Relaxed structures from a DFT study of interstitial H near the interface of Hf0.5Zr0.5O2/SiO2 on Si(001)

They can include metastable forms and reference structures, such as a clean host or a free molecule. Learned potentials proposed many of the starting structures, and made any amorphous part.

A periodic cell (H5Hf17O130Si122Zr16, net moment 1 μB), relaxed in r2SCAN:
290
Lattice="10.8885 0 0 0 10.8885 0 1.0861 -0.355 38.0228" pbc="T T T"
O 2.871 2.741 0.138
O 8.332 8.12 0.185
Si 9.47 9.283 0.25
Si 4.049 3.868 0.284
Si 1.615 1.739 0.428
Si 2.033 7.072 0.368
Si 4.129 9.408 0.424
Si 7.217 6.979 0.502
Si 7.523 1.809 0.573
Si 9.199 3.586 0.605
Si 0.26 8.164 1.528
Si 2.849 0.064 1.623
Si 8.5 0.03 1.713
Si 5.69 2.797 1.655
Si 3.046 5.479 1.715
Si 5.652 8.206 1.747
Si 8.329 5.395 1.799
Si 0.119 2.775 1.856
Si 4.291 1.394 2.983
Si 9.806 6.809 2.993
Si 1.545 9.541 2.998
Si 7.052 9.585 3.05
Si 1.578 4.173 3.07
Si 4.358 6.815 3.131
Si 9.8 1.305 3.195
Si 6.944 4.116 3.162
Si 5.647 0.04 4.389
Si 8.365 2.716 4.444
Si 2.944 2.754 4.379
Si 0.231 5.504 4.441
Si 2.927 8.2 4.389
Si 8.422 8.178 4.37
Si 0.273 -0.042 4.496
Si 5.661 5.479 4.538
Si 1.622 1.385 5.791
Si 6.997 1.375 5.789
Si 4.266 4.094 5.808
Si 9.749 4.104 5.777
Si 7.074 6.849 5.808
Si 1.583 6.857 5.789
Si 9.751 9.509 5.801
Si 4.3 9.555 5.767
Si 8.376 0.007 7.122
Si 0.228 2.74 7.137
Si 5.651 2.741 7.146
Si 2.924 5.483 7.143
Si 5.676 8.202 7.143
Si 2.965 0.03 7.165
Si 8.407 5.461 7.168
Si 0.219 8.17 7.171
Si 4.327 1.391 8.533
Si 9.731 1.372 8.485
Si 1.575 4.125 8.501
Si 7.013 4.094 8.507
Si 4.308 6.82 8.501
Si 9.757 6.818 8.546
Si 1.583 9.54 8.507
Si 7.04 9.557 8.514
Si 11.069 -0.011 9.841
Si 2.966 2.794 9.849
Si 5.705 0.036 9.88
Si 8.36 2.717 9.862
Si 5.661 5.456 9.873
Si 11.109 5.452 9.897
Si 2.963 8.191 9.867
Si 8.379 8.187 9.89
Si 1.573 1.39 11.089
Si 9.694 4.093 11.211
Si 1.596 6.831 11.23
Si 7 6.825 11.238
Si 4.364 9.547 11.211
Si 7.039 1.369 11.3
Si 4.329 4.115 11.286
Si 9.717 9.547 11.281
Si 2.976 0.094 12.42
Si 11.07 2.663 12.451
Si 2.975 5.524 12.619
Si 8.348 5.468 12.594
Si 5.689 8.193 12.646
Si 11.12 8.182 12.595
Si 8.34 -0.029 12.713
Si 5.689 2.738 12.675
Si 1.54 4.05 13.727
Si 1.677 9.616 13.767
Si 4.29 1.319 13.949
Si 9.794 1.333 13.949
Si 9.743 6.823 13.95
Si 7.02 4.13 14.052
Si 4.261 6.931 14.063
Si 7.01 9.491 14.172
Si 2.634 2.526 15.084
Si 10.95 5.191 15.092
Si 0.566 0.191 15.19
Si 8.736 2.976 15.213
Si 3.285 8.781 15.246
Si 5.852 5.778 15.333
Si 5.103 10.409 15.263
Si 8.249 7.856 15.478
O 1.577 1.399 15.624
O 9.857 4.091 15.695
O 7.067 6.774 15.782
H 0.859 5.82 16.168
O 3.065 3.34 16.422
O 8.182 2.201 16.54
O 11.212 10.258 16.591
H 5.381 -0.043 16.661
O 5.098 5.437 16.736
O 2.494 8.655 16.709
O 8.921 8.117 16.959
Si 1.293 9.37 17.567
O 6.483 3.596 17.887
Si 7.854 2.744 18.033
Si 2.591 3.389 17.971
O 10.034 5.927 17.976
O 1.066 3.984 18.078
Si 5.306 4.675 18.14
Si 9.788 7.515 18.207
O 11.227 8.256 18.248
O 9.224 3.492 18.523
O 2.68 1.905 18.58
Si 10.504 4.515 18.648
O 3.823 4.222 18.65
O 1.985 10.267 18.72
O 7.415 1.545 18.994
O 5.924 5.604 19.312
Si 2.084 0.771 19.553
O 8.992 7.735 19.629
O 0.579 1.279 19.911
O 6.648 10.097 19.977
O 10.739 4.788 20.214
Si 7.525 0.561 20.262
O 9.127 0.272 20.397
Si 6.372 5.228 20.826
O 2.953 0.609 20.898
Si 10.375 1.04 21.053
O 7.826 4.588 21.082
Si 9.197 8.017 21.223
Hf 5.989 8.831 21.322
O 5.296 4.175 21.468
O 6.356 6.696 21.532
O 10.393 8.973 21.526
O 7.105 1.211 21.668
O 3.27 5.764 21.718
Zr 9.725 4.495 21.831
O 10.019 2.431 21.882
O 4.139 8.246 21.934
O 7.86 8.613 22.039
O 9.337 6.629 22.105
O 2.862 3.16 22.204
Si 3.911 4.373 22.245
O 1.541 7.677 22.183
O 10.99 0.293 22.356
Si 3.014 7.189 22.42
O 5.412 10.283 22.59
Hf 3.171 1.062 22.822
Zr 0.677 9.237 23.124
O 11.299 4.822 23.165
O 2.557 9.983 23.283
Zr 7.575 6.654 23.37
Hf 6.591 0.862 23.559
O 4.936 1.97 23.573
O 1.587 1.83 23.763
O 3.853 4.598 23.906
O 6.449 5.023 23.879
Hf 10.424 1.571 23.951
O 8.409 1.995 24.023
O 8.848 4.887 23.966
O 3.324 7.209 24.095
O 5.867 7.615 24.102
Hf 1.853 3.845 24.197
Zr 4.42 9.215 24.161
O 11.459 7.857 24.709
O 10.617 -0.225 24.783
Zr 10.425 6.036 24.774
O 8.716 7.478 24.836
O 6.262 10.152 24.911
O 3.739 0.322 25.03
Zr 7.484 3.615 25.073
Hf 5.031 5.941 25.053
O 10.967 3.113 25.273
O 1.384 5.505 25.5
O 6.581 1.685 25.579
Zr 4.485 2.178 25.772
O 2.65 3.08 25.959
O 5.579 4.063 26.049
Hf 2.131 7.36 26.058
O 3.706 8.778 26.084
O 6.69 6.309 26.39
O 3.739 6.069 26.58
O 8.626 9.758 26.592
O 9.779 6.016 26.667
Zr 6.803 -0.216 26.791
Hf 8.288 7.609 26.834
Hf 10.522 10.471 26.813
O 1.432 0.824 26.949
O 1.235 9.143 26.929
Zr 3.052 10.546 26.941
O 7.996 3.756 26.98
O 9.923 1.503 27.096
Hf 0.902 2.761 27.149
O 4.82 0.792 27.438
O 6.519 8.812 27.646
Zr 6.477 4.919 27.946
O 1.844 6.875 28.111
O 9.93 7.934 28.127
O 7.319 1.127 28.272
O 10.389 3.935 28.272
O 2.207 3.777 28.409
Hf 8.876 2.519 28.451
Zr 3.336 5.477 28.533
O 4.857 3.686 28.586
O 8.012 6.173 28.624
Hf 9.942 5.875 28.805
O 5.177 6.416 28.923
O 10.588 10.357 28.947
Zr 11.684 8.535 29.026
O 2.755 9.677 28.954
Zr 5.608 1.86 29.23
Hf 5.742 8.331 29.436
O 0.894 1.87 29.495
O 7.287 3.467 29.479
O 5.391 10.428 29.8
O 3.704 1.469 29.93
Hf 2.355 2.947 30.248
O 11.034 6.955 30.223
O 9.244 1.885 30.373
O 2.862 5.181 30.483
O 7.312 8.173 30.5
Hf 3.565 10.35 30.584
Zr 10.864 0.482 30.671
O 9.566 4.665 30.834
O 4.348 8.393 30.988
O 0.902 9.341 30.994
O 5.861 2.468 31.329
H 2.719 7.31 31.286
Zr 7.929 3.241 31.469
O 1.995 0.808 31.716
O 1.079 3.658 31.767
Si 10.605 4.503 32.046
Si 7.63 8.436 32.047
O 3.533 3.34 32.118
O 7.075 4.973 32.145
O 2.451 7.239 32.22
Hf 11.032 7.87 32.192
O 9.077 7.858 32.347
O 9.827 0.035 32.376
O 7.376 9.978 32.424
Si 4.865 2.571 32.603
Zr 2.56 5.087 32.563
O 11.269 5.832 32.689
O 7.813 1.728 32.757
O 3.285 9.819 32.826
O 6.439 7.622 32.922
Si 8.369 0.247 33.03
O 4.29 1.117 33.043
Si 2.786 0.453 33.105
O 4.723 5.941 33.062
Hf 4.22 8.009 33.076
O 9.793 3.61 33.171
Si 6.374 5.919 33.204
O 5.44 3.34 33.929
O 11.214 8.672 34.002
O 1.95 0.758 34.421
O 2.406 5.235 34.51
O 7.198 5.83 34.604
O 8.232 0.057 34.653
Si 10.001 3.439 34.823
O 3.374 7.63 34.821
O 11.526 2.878 35.162
O 8.809 2.503 35.347
O 9.26 7.465 35.327
O 3.487 2.566 35.414
O 9.65 4.911 35.389
Si 10.752 8.146 35.448
Si 1.969 1.947 35.537
Si 5.116 2.818 35.461
Si 2.427 6.485 35.532
O 6.201 1.594 35.611
Si 8.497 6.056 35.574
Si 7.812 1.253 35.656
O 11.821 7.003 35.865
O 5.446 3.832 36.697
O 10.797 9.251 36.669
O 1.887 1.265 37.003
O 2.92 5.932 36.972
O 7.87 6.004 37.069
O 8.154 0.797 37.157
H 5.869 9.629 37.239
H 10.774 3.652 37.299
O 4.132 7.924 37.947

A periodic cell (H5Hf17O130Si122Zr16, charge -1), relaxed in r2SCAN:
290
Lattice="10.8885 0 0 0 10.8885 0 1.0861 -0.355 38.0228" pbc="T T T"
O 2.891 2.725 0.173
O 8.392 8.167 0.248
Si 4.062 3.862 0.273
Si 2.068 7.054 0.32
Si 9.546 9.315 0.308
Si 1.636 1.716 0.424
Si 4.168 9.405 0.415
Si 7.301 6.988 0.498
Si 7.559 1.814 0.566
Si 9.248 3.578 0.617
Si 0.317 8.147 1.54
Si 2.886 0.055 1.626
Si 5.72 2.8 1.645
Si 8.529 0.045 1.736
Si 3.065 5.474 1.702
Si 5.694 8.195 1.728
Si 8.383 5.393 1.809
Si 0.154 2.756 1.871
Si 4.326 1.392 2.978
Si 9.853 6.806 3.005
Si 1.589 9.531 3.006
Si 7.08 9.578 3.047
Si 1.61 4.167 3.069
Si 4.388 6.81 3.113
Si 9.827 1.307 3.219
Si 6.977 4.116 3.155
Si 5.675 0.033 4.387
Si 2.976 2.748 4.377
Si 0.266 5.493 4.45
Si 2.966 8.192 4.391
Si 8.454 8.173 4.37
Si 8.39 2.72 4.454
Si 5.687 5.476 4.528
Si 0.303 10.835 4.499
Si 1.649 1.379 5.79
Si 7.022 1.369 5.79
Si 4.295 4.09 5.805
Si 9.775 4.102 5.786
Si 7.099 6.844 5.804
Si 1.617 6.85 5.791
Si 9.778 9.502 5.804
Si 4.329 9.55 5.771
Si 8.401 0.001 7.123
Si 0.253 2.731 7.139
Si 5.673 2.735 7.146
Si 2.952 5.475 7.145
Si 5.703 8.196 7.145
Si 2.989 0.023 7.166
Si 8.428 5.458 7.171
Si 0.246 8.161 7.171
Si 4.347 1.387 8.533
Si 9.753 1.366 8.487
Si 1.597 4.119 8.502
Si 7.033 4.088 8.507
Si 4.332 6.815 8.503
Si 9.778 6.813 8.548
Si 1.604 9.535 8.509
Si 7.064 9.552 8.515
Si 11.088 -0.018 9.844
Si 5.724 0.03 9.879
Si 8.378 2.71 9.863
Si 2.984 2.787 9.852
Si 5.68 5.448 9.876
Si 11.127 5.444 9.896
Si 2.981 8.183 9.867
Si 8.399 8.18 9.892
Si 1.588 1.385 11.093
Si 9.71 4.087 11.212
Si 1.611 6.823 11.23
Si 7.017 6.819 11.239
Si 4.379 9.543 11.209
Si 7.053 1.364 11.301
Si 4.344 4.109 11.289
Si 9.734 9.54 11.284
Si 2.991 0.087 12.423
Si 11.082 2.657 12.456
Si 2.986 5.516 12.622
Si 8.361 5.459 12.596
Si 5.7 8.187 12.642
Si 11.133 8.171 12.596
Si 8.352 -0.036 12.713
Si 5.702 2.731 12.677
Si 1.549 4.044 13.734
Si 1.688 9.608 13.765
Si 4.301 1.315 13.955
Si 9.799 1.328 13.953
Si 9.752 6.814 13.952
Si 7.029 4.124 14.056
Si 4.27 6.929 14.06
Si 7.017 9.485 14.169
Si 2.639 2.517 15.09
Si 10.955 5.183 15.1
Si 0.57 0.18 15.184
Si 8.738 2.966 15.224
Si 3.292 8.778 15.249
Si 5.854 5.773 15.331
Si 5.113 10.402 15.265
Si 8.251 7.849 15.472
O 1.584 1.385 15.622
O 9.863 4.08 15.701
O 7.071 6.766 15.785
H 0.861 5.813 16.176
O 3.055 3.324 16.434
O 8.179 2.192 16.549
O 11.209 10.246 16.582
H 5.395 -0.054 16.664
O 5.083 5.434 16.724
O 2.499 8.655 16.712
O 8.922 8.124 16.949
Si 1.291 9.365 17.566
O 6.466 3.596 17.867
Si 7.836 2.745 18.038
Si 2.572 3.387 17.982
O 10.016 5.929 17.973
O 1.048 3.989 18.076
Si 5.291 4.676 18.133
Si 9.779 7.519 18.203
O 11.227 8.246 18.239
O 9.206 3.496 18.521
O 2.643 1.91 18.605
O 3.809 4.223 18.647
Si 10.486 4.519 18.653
O 1.97 10.269 18.718
O 7.384 1.559 19.009
O 5.913 5.609 19.295
Si 2.046 0.766 19.569
O 8.976 7.759 19.613
O 11.421 1.254 19.917
O 6.591 10.119 19.996
O 10.723 4.792 20.215
Si 7.474 0.58 20.287
O 9.073 0.279 20.422
Si 6.349 5.245 20.819
O 2.91 0.599 20.912
Si 10.331 1.039 21.071
O 7.798 4.592 21.066
Si 9.173 8.035 21.211
O 5.257 4.199 21.445
Hf 5.952 8.853 21.354
O 6.338 6.723 21.503
O 10.374 8.983 21.517
O 7.044 1.232 21.688
O 3.226 5.782 21.673
Zr 9.698 4.497 21.833
O 9.982 2.437 21.883
O 4.095 8.265 21.869
O 7.843 8.637 22.034
O 9.305 6.638 22.075
O 2.838 3.16 22.184
Si 3.863 4.393 22.213
O 1.507 7.695 22.171
O 10.941 0.291 22.373
Si 2.983 7.208 22.385
O 5.334 10.328 22.611
Hf 3.134 1.064 22.833
Zr 11.527 9.238 23.138
O 11.272 4.815 23.157
O 2.525 9.986 23.305
Zr 7.565 6.683 23.358
Hf 6.539 0.885 23.592
O 4.87 1.99 23.627
O 1.544 1.83 23.735
O 6.433 5.055 23.814
O 3.803 4.636 23.865
O 8.828 4.896 23.941
Hf 10.387 1.558 23.985
O 8.369 1.999 24.025
O 3.311 7.232 24.056
O 5.842 7.661 24.051
Hf 1.82 3.838 24.195
Zr 4.383 9.236 24.174
O 11.436 7.835 24.7
Zr 10.394 6.024 24.791
O 8.703 7.486 24.827
O 10.576 10.647 24.792
O 6.211 10.173 24.922
Hf 5.005 5.96 24.993
O 3.677 0.348 25.094
Zr 7.474 3.645 25.054
O 10.948 3.097 25.282
O 1.365 5.481 25.492
O 6.546 1.697 25.594
Zr 4.507 2.227 25.831
O 2.662 3.019 25.909
O 5.548 4.055 25.923
Hf 2.108 7.329 26.05
O 3.663 8.775 26.077
O 6.681 6.269 26.319
O 3.732 6.056 26.522
O 8.57 9.759 26.59
O 9.738 5.985 26.657
Hf 8.253 7.596 26.836
Zr 6.759 10.635 26.829
O 1.414 0.792 26.898
O 1.212 9.125 26.911
Hf 10.472 10.45 26.852
O 7.961 3.75 26.954
Zr 2.965 10.465 26.985
O 9.885 1.485 27.114
Hf 0.863 2.724 27.196
O 4.68 0.837 27.399
O 6.451 8.764 27.582
Zr 6.446 4.911 27.916
O 1.843 6.861 28.069
O 9.907 7.918 28.086
O 7.247 1.131 28.248
O 2.235 3.685 28.338
O 10.349 3.935 28.286
O 4.866 3.575 28.386
Hf 8.831 2.508 28.49
Zr 3.292 5.44 28.505
O 7.952 6.196 28.592
Hf 9.89 5.874 28.836
O 5.16 6.344 28.892
O 2.718 9.675 28.94
O 10.551 10.332 28.925
Zr 11.658 8.509 29.053
Zr 5.552 1.849 29.278
O 0.847 1.85 29.407
O 7.228 3.485 29.463
Hf 5.768 8.288 29.453
O 5.38 10.426 29.686
O 3.673 1.464 29.953
O 11.025 6.93 30.182
Hf 2.28 2.934 30.273
O 2.735 5.055 30.348
O 9.195 1.886 30.358
O 7.44 8.328 30.359
Hf 3.592 10.29 30.602
Zr 10.845 0.496 30.677
O 9.4 4.709 30.834
O 4.404 8.405 30.925
O 11.746 9.388 30.955
O 5.748 2.535 31.311
Zr 7.785 3.318 31.506
O 0.903 3.696 31.643
O 1.923 0.838 31.71
Si 7.736 8.498 31.939
Si 10.463 4.532 32.033
O 3.404 3.409 32.133
H 4.112 6.036 32.084
O 6.912 4.953 32.24
Hf 11.176 7.944 32.278
O 9.191 7.979 32.266
O 9.857 0.175 32.407
Zr 2.341 5.252 32.449
O 2.255 7.289 32.379
O 7.44 10.032 32.362
Si 4.732 2.639 32.594
O 7.747 1.773 32.742
O 11.092 5.86 32.682
O 6.591 7.598 32.706
O 3.277 9.796 32.703
Si 8.368 0.314 33.012
O 4.227 1.144 32.983
Hf 4.133 7.715 33.03
Si 2.765 0.397 33.068
O 9.734 3.643 33.211
Si 6.593 6.051 33.385
O 5.38 3.333 33.917
O 5.168 6.228 34.054
O 11.259 8.827 34.06
O 1.99 0.674 34.434
O 2.444 5.318 34.429
O 7.762 5.837 34.463
O 8.255 0.136 34.638
Si 10.066 3.452 34.84
O 3.298 7.805 34.86
O 11.556 2.796 35.137
O 3.494 2.525 35.45
O 8.822 2.593 35.399
Si 5.108 2.838 35.447
Si 1.995 1.878 35.523
O 9.96 4.922 35.504
Si 2.498 6.549 35.484
O 9.434 7.559 35.458
Si 10.904 8.261 35.511
O 6.229 1.646 35.63
Si 8.819 6.086 35.623
Si 7.836 1.317 35.654
O 11.906 7.068 35.923
O 5.434 3.844 36.702
O 10.93 9.342 36.762
O 2.984 5.928 36.926
O 1.903 1.229 37.016
O 8.193 0.82 37.149
O 8.049 5.986 37.06
H 5.905 9.64 37.239
H 10.864 3.626 37.325
O 4.168 7.922 37.97

A periodic cell (H5Hf17O130Si122Zr16, charge -1), relaxed in r2SCAN:
290
Lattice="10.8885 0 0 0 10.8885 0 1.0861 -0.355 38.0228" pbc="T T T"
O 2.86 2.763 0.178
O 8.313 8.129 0.228
Si 4.042 3.887 0.293
Si 9.456 9.287 0.268
Si 1.598 1.761 0.423
Si 2.009 7.076 0.381
Si 4.112 9.419 0.429
Si 7.194 6.984 0.501
Si 7.51 1.808 0.552
Si 9.181 3.596 0.603
Si 0.242 8.169 1.544
Si 2.83 0.08 1.621
Si 5.681 2.8 1.65
Si 8.484 0.042 1.718
Si 3.031 5.49 1.728
Si 8.308 5.4 1.802
Si 5.635 8.216 1.752
Si 0.099 2.786 1.858
Si 4.276 1.403 2.98
Si 9.785 6.814 2.999
Si 1.53 9.553 3
Si 1.56 4.181 3.073
Si 4.341 6.827 3.137
Si 7.035 9.595 3.052
Si 9.782 1.316 3.198
Si 6.928 4.118 3.163
Si 5.628 0.047 4.388
Si 8.348 2.724 4.447
Si 2.928 2.761 4.378
Si 0.212 5.51 4.444
Si 2.909 8.211 4.391
Si 8.404 8.185 4.372
Si 0.256 -0.032 4.495
Si 5.645 5.484 4.537
Si 1.605 1.392 5.79
Si 6.979 1.381 5.789
Si 4.248 4.101 5.806
Si 9.732 4.11 5.78
Si 1.566 6.866 5.787
Si 7.056 6.854 5.808
Si 9.734 9.517 5.799
Si 4.282 9.563 5.769
Si 8.36 0.014 7.119
Si 0.211 2.745 7.136
Si 5.631 2.748 7.143
Si 2.907 5.491 7.139
Si 5.658 8.207 7.141
Si 2.947 0.036 7.165
Si 8.389 5.467 7.168
Si 11.09 8.177 7.169
Si 4.309 1.395 8.53
Si 9.712 1.379 8.483
Si 1.558 4.133 8.495
Si 6.992 4.1 8.503
Si 4.29 6.826 8.5
Si 9.74 6.825 8.543
Si 1.565 9.546 8.506
Si 7.025 9.562 8.508
Si 11.049 -0.006 9.838
Si 2.948 2.801 9.841
Si 5.69 0.039 9.873
Si 8.338 2.724 9.859
Si 5.643 5.462 9.871
Si 11.092 5.458 9.89
Si 2.945 8.196 9.865
Si 8.361 8.192 9.885
Si 1.553 1.399 11.079
Si 9.673 4.104 11.202
Si 1.577 6.834 11.226
Si 6.986 6.83 11.235
Si 4.353 9.549 11.205
Si 7.019 1.372 11.296
Si 4.31 4.117 11.281
Si 9.696 9.55 11.277
Si 2.967 0.107 12.399
Si 11.042 2.669 12.437
Si 2.954 5.524 12.612
Si 8.336 5.48 12.594
Si 5.676 8.192 12.645
Si 11.098 8.184 12.589
Si 8.316 -0.028 12.709
Si 5.67 2.742 12.669
Si 1.507 4.055 13.711
Si 1.669 9.623 13.73
Si 4.268 1.326 13.944
Si 9.769 1.339 13.938
Si 7.009 4.13 14.041
Si 9.723 6.835 13.963
Si 4.252 6.917 14.055
Si 6.991 9.493 14.177
Si 0.549 0.19 15.149
Si 2.602 2.533 15.066
Si 10.927 5.192 15.093
Si 8.711 2.974 15.218
Si 3.268 8.771 15.206
Si 5.843 5.763 15.334
Si 5.076 10.409 15.253
Si 8.228 7.864 15.502
O 1.554 1.396 15.609
O 9.833 4.09 15.688
O 7.045 6.776 15.776
H 0.835 5.817 16.17
O 3.019 3.388 16.38
O 8.145 2.202 16.538
O 11.169 10.219 16.52
O 2.457 8.614 16.648
H 5.343 -0.051 16.656
O 5.118 5.383 16.735
O 8.872 8.122 16.995
Si 1.26 9.34 17.498
Si 2.552 3.417 17.934
O 6.444 3.523 17.955
O 9.98 5.93 17.986
Si 7.844 2.709 18.055
O 1.034 4.019 18.053
Si 5.294 4.645 18.159
Si 9.763 7.52 18.233
O 11.215 8.235 18.206
O 2.611 1.91 18.478
O 9.209 3.485 18.502
O 3.793 4.213 18.635
O 1.956 10.266 18.613
Si 10.471 4.521 18.653
O 7.492 1.477 19.006
O 5.908 5.594 19.311
Si 2.032 0.765 19.443
O 9.048 7.777 19.682
O 11.418 1.246 19.843
O 6.647 10.071 20.019
O 10.718 4.773 20.213
Si 7.532 0.522 20.309
O 9.128 0.21 20.51
O 2.95 0.588 20.747
Si 6.365 5.209 20.828
O 7.81 4.533 21.031
Si 10.407 1.008 21.068
Si 9.21 8.015 21.295
O 5.273 4.161 21.447
Hf 5.96 8.796 21.365
O 6.374 6.661 21.549
O 4.092 8.199 21.648
O 7.065 1.215 21.68
O 10.372 8.982 21.698
Zr 9.688 4.447 21.827
O 3.228 5.757 21.756
O 10.031 2.392 21.883
O 2.847 3.154 22.122
O 9.355 6.589 22.113
O 7.857 8.571 22.079
Si 3.889 4.367 22.226
O 11.177 0.323 22.325
O 1.555 7.7 22.264
Si 3.052 7.228 22.4
Hf 3.122 1.062 22.648
O 5.424 10.208 22.669
O 11.275 4.734 23.124
Zr 0.754 9.282 23.206
Zr 7.576 6.66 23.405
O 2.694 10.034 23.361
Hf 6.594 0.821 23.582
O 4.816 1.81 23.555
O 1.678 1.807 23.784
O 3.872 4.539 23.894
O 8.855 4.881 23.941
O 6.442 5.008 23.853
Hf 10.488 1.569 23.988
O 8.454 1.943 24.033
O 3.414 7.272 24.066
O 5.884 7.626 24.115
Hf 1.849 3.839 24.196
Zr 4.466 9.281 24.381
Zr 10.473 6.09 24.655
O 10.723 -0.224 24.793
O 8.785 7.514 24.786
O 11.51 7.944 24.797
Zr 7.525 3.605 25.049
Hf 5.034 5.929 25.043
O 6.39 10.125 24.95
O 11.037 3.044 25.302
O 1.445 5.541 25.327
O 3.924 0.194 25.41
O 6.545 1.705 25.513
Zr 4.494 2.248 25.727
O 2.679 3.096 25.953
O 5.601 4.038 26.023
Hf 2.128 7.315 26.14
O 6.784 6.266 26.292
O 3.777 8.705 26.252
O 9.887 5.987 26.53
O 3.757 6.07 26.604
O 8.74 9.796 26.551
Hf 8.397 7.588 26.815
Zr 6.965 10.575 26.842
O 8.061 3.688 26.925
Hf 10.69 10.43 26.866
O 1.602 0.751 26.999
O 10.022 1.432 27.129
O 1.425 9.103 27.087
Hf 1.03 2.68 27.242
Zr 3.242 10.438 27.299
O 4.576 1.353 27.51
O 6.691 8.708 27.592
Zr 6.624 4.978 27.914
O 1.484 6.564 27.986
O 10.029 7.965 28.026
O 10.446 3.876 28.231
O 7.245 1.137 28.267
Hf 8.934 2.48 28.436
O 2.298 3.769 28.441
O 8.224 6.14 28.5
O 4.921 3.872 28.599
Zr 3.389 5.588 28.623
Hf 10.21 5.855 28.657
O 5.387 6.308 28.911
O 4.784 10.127 28.877
O 10.521 10.316 28.946
H 3.457 7.661 29.025
Zr 11.693 8.513 29.12
Zr 5.609 2.142 29.178
Hf 5.575 8.248 29.299
O 2.287 10.079 29.251
O 7.356 3.508 29.435
O 0.954 1.877 29.463
O 3.888 1.518 30.096
O 11.053 6.914 30.234
O 9.254 1.859 30.333
Hf 2.395 2.964 30.309
O 7.208 8.302 30.37
O 2.911 5.121 30.49
Hf 3.56 10.433 30.61
Zr 10.892 0.469 30.66
O 9.593 4.62 30.825
O 4.595 8.738 31.085
O 11.593 9.344 31.071
O 5.881 2.599 31.331
Zr 7.954 3.297 31.47
O 2.002 0.893 31.697
O 1.095 3.685 31.755
Si 7.614 8.486 31.909
Si 10.612 4.486 32.049
O 3.526 3.4 32.19
O 7.112 5.012 32.167
Hf 11.042 7.834 32.24
O 9.069 7.897 32.212
O 2.417 7.263 32.308
O 7.448 10.05 32.304
O 9.889 0.196 32.416
Si 4.871 2.635 32.607
Zr 2.542 5.225 32.561
O 7.798 1.779 32.748
O 11.231 5.803 32.744
O 6.482 7.672 32.844
O 3.167 9.879 32.83
Si 8.393 0.303 32.992
O 4.306 1.151 33.02
O 4.737 5.998 33.035
Hf 4.06 8.02 33.025
Si 2.777 0.529 33.1
O 9.8 3.59 33.177
Si 6.387 6.019 33.167
O 5.464 3.361 33.953
O 11.144 8.723 34.025
O 1.938 0.856 34.409
O 2.448 5.258 34.538
O 8.2 0.078 34.617
O 7.167 5.901 34.605
Si 9.989 3.46 34.824
O 3.425 7.686 34.918
O 11.52 2.943 35.206
O 8.818 2.506 35.37
O 9.605 4.925 35.388
O 9.253 7.482 35.374
Si 1.969 2.017 35.541
O 3.498 2.603 35.455
Si 5.125 2.85 35.469
Si 2.46 6.524 35.535
Si 10.746 8.162 35.463
Si 7.806 1.258 35.64
O 6.201 1.619 35.65
Si 8.465 6.083 35.566
O 11.837 7.035 35.863
O 5.45 3.856 36.723
O 10.788 9.261 36.702
O 1.877 1.308 37.005
O 2.889 5.937 37.002
O 8.157 0.782 37.145
O 7.848 6.015 37.077
H 5.851 9.634 37.244
H 10.767 3.685 37.312
O 4.11 7.933 37.991
